Relaxed structures: Fm-3m Na2Se(110) on Fm-3m Na2O(110)

2 cells of Na2Se(110) on 3 of Na2O(110), with [001] along [1-1-2]; the film is strained by −0.7% and −0.7% in the plane and +0.6% along its normal. The learned potential PET-MAD placed the film on the substrate, for up to three pairs of terminations. DFT then relaxed up to 6 Å on each side of the interface, with the rest of the substrate held and the rest of the film rigid, and the same atoms of each slab alone.

The interface (92 Na, 30 O and 16 Se atoms), relaxed in r2SCAN+rVV10:
138
Lattice="3.8615 5.461 0 -7.723 5.461 0 0 0 50.4" pbc="T T F"
Na 0.003 1.464 6.846
Na -3.86 3.99 6.849
Na 0.002 3.99 6.849
Na -3.859 6.925 6.846
Na 0.003 6.925 6.846
Na -3.86 9.451 6.849
O -1.929 2.729 7.001
O -5.791 8.19 7.001
O -1.929 8.19 7.001
O 0 -0.001 8.737
O -3.861 5.46 8.737
O 0 5.46 8.737
Na -5.792 4.098 8.82
Na -1.931 4.098 8.82
Na 1.931 4.098 8.82
Na -5.791 6.821 8.822
Na -1.93 6.821 8.822
Na 1.932 6.821 8.822
Na 0 1.367 10.732
O -1.929 2.73 10.749
Na -3.862 4.093 10.732
Na 0 4.093 10.732
Na -3.861 6.829 10.732
Na 0 6.829 10.732
O -5.791 8.191 10.749
O -1.929 8.191 10.749
Na -3.862 9.554 10.732
O 0 0 12.651
Na -1.931 1.365 12.651
Na -5.792 4.096 12.651
Na -1.931 4.096 12.651
Na 1.931 4.096 12.651
O -3.861 5.461 12.651
O 0 5.461 12.651
Na -5.792 6.826 12.651
Na -1.931 6.826 12.651
Na 0 1.365 14.582
O -1.931 2.73 14.582
O 1.931 2.73 14.582
Na -3.861 4.096 14.582
Na 0 4.096 14.582
Na -3.861 6.826 14.582
Na 0 6.826 14.582
O -1.931 8.191 14.582
Na -3.861 9.557 14.582
O 0 0 16.513
Na -1.931 1.365 16.513
Na -5.792 4.096 16.513
Na -1.931 4.096 16.513
Na 1.931 4.096 16.513
O -3.861 5.461 16.513
O 0 5.461 16.513
Na -5.792 6.826 16.513
Na -1.931 6.826 16.513
Na 0 1.365 18.444
O -1.931 2.73 18.444
O 1.931 2.73 18.444
Na -3.861 4.096 18.444
Na 0 4.096 18.444
Na -3.861 6.826 18.444
Na 0 6.826 18.444
O -1.931 8.191 18.444
Na -3.861 9.557 18.444
O 0.004 5.458 20.292
O 0.001 0.004 20.395
Na -1.91 1.355 20.372
Na -1.954 4.097 20.374
Na 1.97 4.095 20.366
O -3.872 5.454 20.394
Na -5.799 6.82 20.407
Na -1.95 6.819 20.359
Na -1.953 9.557 20.404
Na 0.03 4.082 22.155
Na -0.021 6.867 22.169
O -1.93 2.716 22.316
Na -3.822 6.799 22.315
Na -0.019 1.389 22.372
Na -3.889 4.049 22.353
O -5.765 8.17 22.395
O -1.98 8.202 22.353
Na -3.894 9.581 22.384
O -0.066 5.495 23.857
Na -1.779 4.133 24.12
Na -5.681 6.71 24.209
O 0.036 0.089 24.264
Na 1.748 4.197 24.325
O -3.843 5.282 24.28
Na -1.903 6.738 24.255
Na 1.791 6.705 24.287
Na -2.012 9.515 24.346
Na -3.488 5.228 26.479
Na -3.895 10.822 26.514
Se -2.911 8.016 26.852
Se 1.085 5.104 27.068
Na -0.336 7.327 27.378
Na -5.548 8.201 27.533
Se -3.05 3.775 29.227
Na -0.202 3.875 29.227
Se -6.753 6.543 29.337
Na 1.992 6.474 29.334
Na -2.078 9.318 29.291
Na -3.807 6.501 29.399
Na -2.002 5.172 31.72
Se 0.895 5.174 31.721
Na -5.864 7.902 31.72
Se -2.966 7.904 31.721
Na -0.069 7.905 31.721
Na -3.93 10.636 31.721
Se -2.966 3.808 34.116
Na -0.069 3.81 34.116
Se -6.828 6.539 34.116
Na -3.93 6.54 34.116
Na 1.859 6.537 34.116
Na -2.002 9.268 34.116
Na -2.002 5.172 36.511
Se 0.895 5.174 36.511
Na -5.864 7.902 36.511
Se -2.966 7.904 36.511
Na -0.069 7.905 36.511
Na -3.93 10.636 36.511
Se -2.966 3.808 38.906
Na -0.069 3.81 38.906
Se -6.828 6.539 38.906
Na -3.93 6.54 38.906
Na 1.859 6.537 38.906
Na -2.002 9.268 38.906
Na -2.016 5.156 41.282
Na -5.878 7.886 41.282
Na -0.058 7.918 41.28
Na -3.92 10.649 41.28
Se 0.895 5.174 41.364
Se -2.966 7.905 41.364
Na -0.144 3.696 43.621
Se -2.964 3.803 43.628
Na -4.006 6.427 43.621
Se -6.826 6.533 43.628
Na 1.932 6.637 43.63
Na -1.929 9.367 43.63

The strained slab of Fm-3m Na2Se(110) alone (32 Na and 16 Se atoms), relaxed in r2SCAN+rVV10:
48
Lattice="3.8615 5.461 0 -7.723 5.461 0 0 0 30.24" pbc="T T F"
Se 0.895 5.162 6.79
Na -1.929 5.263 6.794
Na -0.144 7.787 6.802
Se -2.967 7.892 6.791
Na -5.791 7.994 6.793
Na -4.005 10.517 6.803
Se -2.966 3.799 9.087
Na -0.059 3.812 9.136
Se -6.827 6.529 9.087
Na -3.922 6.542 9.136
Na 1.851 6.516 9.136
Na -2.01 9.245 9.136
Na -2.003 5.163 11.528
Se 0.895 5.165 11.529
Na -5.864 7.894 11.528
Se -2.966 7.896 11.529
Na -0.069 7.897 11.529
Na -3.931 10.627 11.529
Se -2.966 3.8 13.924
Na -0.069 3.801 13.924
Se -6.828 6.53 13.924
Na -3.931 6.532 13.924
Na 1.859 6.528 13.924
Na -2.003 9.259 13.924
Na -2.003 5.163 16.319
Se 0.895 5.165 16.319
Na -5.864 7.894 16.319
Se -2.966 7.896 16.319
Na -0.069 7.897 16.319
Na -3.931 10.627 16.319
Se -2.966 3.8 18.714
Na -0.069 3.801 18.714
Se -6.828 6.53 18.714
Na -3.931 6.532 18.714
Na 1.859 6.528 18.714
Na -2.003 9.259 18.714
Na -2.016 5.147 21.09
Na -5.878 7.878 21.09
Na -0.058 7.91 21.088
Na -3.92 10.64 21.088
Se 0.895 5.166 21.172
Se -2.967 7.896 21.172
Na -0.145 3.688 23.429
Se -2.965 3.795 23.436
Na -4.006 6.418 23.429
Se -6.826 6.525 23.436
Na 1.932 6.628 23.438
Na -1.929 9.359 23.438
